Relaxed point defects in Sc2SiS (Cmcm)

Each is one defect in a periodic cell, named by the atoms that it adds and removes. Nearby atoms may have rearranged, and its site needn't be the most stable one. Unless it was free, the lattice is the bulk crystal's, which may come from another functional.

One Sc vacancy (S18Sc35Si18), relaxed in r2SCAN:
71
Lattice="0 0 11.0902 5.7148 -10.171 0 22.8593 -20.342 0" pbc="T T T"
S 24.768 -26.629 0.924
Sc 24.792 -24.03 0.924
Si 20.951 -21.198 0.924
Sc 19.057 -18.977 0.924
S 15.236 -16.458 0.924
Sc 15.212 -13.859 0.924
Si 7.623 -11.027 0.924
Si 11.43 -10.897 0.924
Sc 5.715 -8.839 0.924
Sc 9.517 -8.806 0.924
S 5.715 -6.293 0.924
Sc 13.307 -16.671 2.75
Sc 3.838 -6.5 2.75
S 22.859 -24.228 2.765
Sc 19.042 -21.711 2.759
Sc 22.859 -21.692 2.775
Si 17.144 -19.483 2.774
Si 20.952 -19.511 2.77
Sc 17.144 -16.678 2.78
S 13.382 -14.055 2.81
Sc 9.532 -11.54 2.759
Si 7.622 -9.34 2.77
S 3.762 -3.884 2.81
S 24.765 -26.633 4.619
Sc 24.752 -23.997 4.632
Si 20.953 -21.19 4.618
Sc 19.048 -19.007 4.624
S 15.239 -16.462 4.619
Sc 11.43 -13.857 4.572
Sc 15.252 -13.826 4.632
Si 7.621 -11.019 4.618
Si 11.43 -11.042 4.603
Sc 5.715 -8.834 4.616
Sc 9.526 -8.836 4.624
S 5.715 -6.297 4.624
S 22.859 -24.244 6.469
Sc 19.045 -21.693 6.469
Sc 22.859 -21.69 6.469
Si 17.144 -19.518 6.469
Si 20.954 -19.501 6.469
Sc 13.34 -16.695 6.469
Sc 17.144 -16.714 6.469
S 13.324 -14.06 6.469
Sc 9.529 -11.522 6.469
Si 7.62 -9.33 6.469
Sc 3.804 -6.524 6.469
S 3.82 -3.889 6.469
S 24.765 -26.633 8.32
Sc 24.752 -23.997 8.307
Si 20.953 -21.19 8.32
Sc 19.048 -19.007 8.315
S 15.239 -16.462 8.32
Sc 15.252 -13.826 8.307
Si 7.621 -11.019 8.32
Si 11.43 -11.042 8.336
Sc 5.715 -8.834 8.323
Sc 9.526 -8.836 8.315
S 5.715 -6.297 8.315
Sc 11.43 -13.857 8.367
S 13.382 -14.055 10.129
S 3.762 -3.884 10.129
S 22.859 -24.228 10.174
Sc 19.042 -21.711 10.18
Sc 22.859 -21.692 10.164
Si 17.144 -19.483 10.165
Si 20.952 -19.511 10.169
Sc 13.307 -16.671 10.189
Sc 17.144 -16.678 10.158
Sc 9.532 -11.54 10.18
Si 7.622 -9.34 10.169
Sc 3.838 -6.5 10.189

One S vacancy (S17Sc36Si18), relaxed in r2SCAN:
71
Lattice="0 0 11.0902 5.7148 -10.171 0 22.8593 -20.342 0" pbc="T T T"
S 24.76 -26.615 0.924
Sc 24.771 -23.968 0.924
Si 20.96 -21.16 0.924
Sc 19.054 -18.989 0.924
S 15.244 -16.444 0.924
Sc 11.43 -13.785 0.924
Sc 15.233 -13.797 0.924
Si 7.614 -10.989 0.924
Si 11.43 -11.029 0.924
Sc 9.52 -8.818 0.924
Sc 5.715 -8.708 0.924
S 22.859 -24.23 2.771
Sc 19.052 -21.693 2.768
Sc 22.859 -21.678 2.765
Si 17.144 -19.507 2.767
Si 20.957 -19.492 2.77
Sc 13.365 -16.7 2.804
Sc 17.144 -16.714 2.754
S 13.315 -14.08 2.752
Sc 9.522 -11.522 2.768
Si 7.617 -9.321 2.77
Sc 3.78 -6.529 2.804
S 3.829 -3.909 2.752
S 24.767 -26.624 4.618
Sc 24.772 -23.981 4.613
Si 20.956 -21.184 4.618
Sc 19.048 -19.004 4.621
S 15.237 -16.453 4.618
Sc 11.43 -13.824 4.608
Sc 15.232 -13.81 4.613
Si 7.619 -11.013 4.618
Si 11.43 -11.016 4.621
Sc 5.715 -8.819 4.606
Sc 9.526 -8.833 4.621
S 5.715 -6.277 4.619
S 22.859 -24.235 6.469
Sc 19.051 -21.695 6.469
Sc 22.859 -21.691 6.469
Si 17.144 -19.504 6.469
Si 20.957 -19.503 6.469
Sc 13.311 -16.702 6.469
Sc 17.144 -16.701 6.469
S 13.335 -14.067 6.469
Sc 9.523 -11.524 6.469
Si 7.617 -9.332 6.469
Sc 3.833 -6.531 6.469
S 3.809 -3.896 6.469
S 24.767 -26.624 8.321
Sc 24.772 -23.981 8.326
Si 20.956 -21.184 8.321
Sc 19.048 -19.004 8.318
S 15.237 -16.453 8.321
Sc 11.43 -13.824 8.331
Sc 15.232 -13.81 8.326
Si 7.619 -11.013 8.321
Si 11.43 -11.016 8.318
Sc 5.715 -8.819 8.333
Sc 9.526 -8.833 8.318
S 5.715 -6.277 8.319
Sc 13.365 -16.7 10.134
Sc 3.78 -6.529 10.134
S 22.859 -24.23 10.167
Sc 19.052 -21.693 10.17
Sc 22.859 -21.678 10.174
Si 17.144 -19.507 10.171
Si 20.957 -19.492 10.169
Sc 17.144 -16.714 10.185
S 13.315 -14.08 10.186
Sc 9.522 -11.522 10.17
Si 7.617 -9.321 10.169
S 3.829 -3.909 10.186
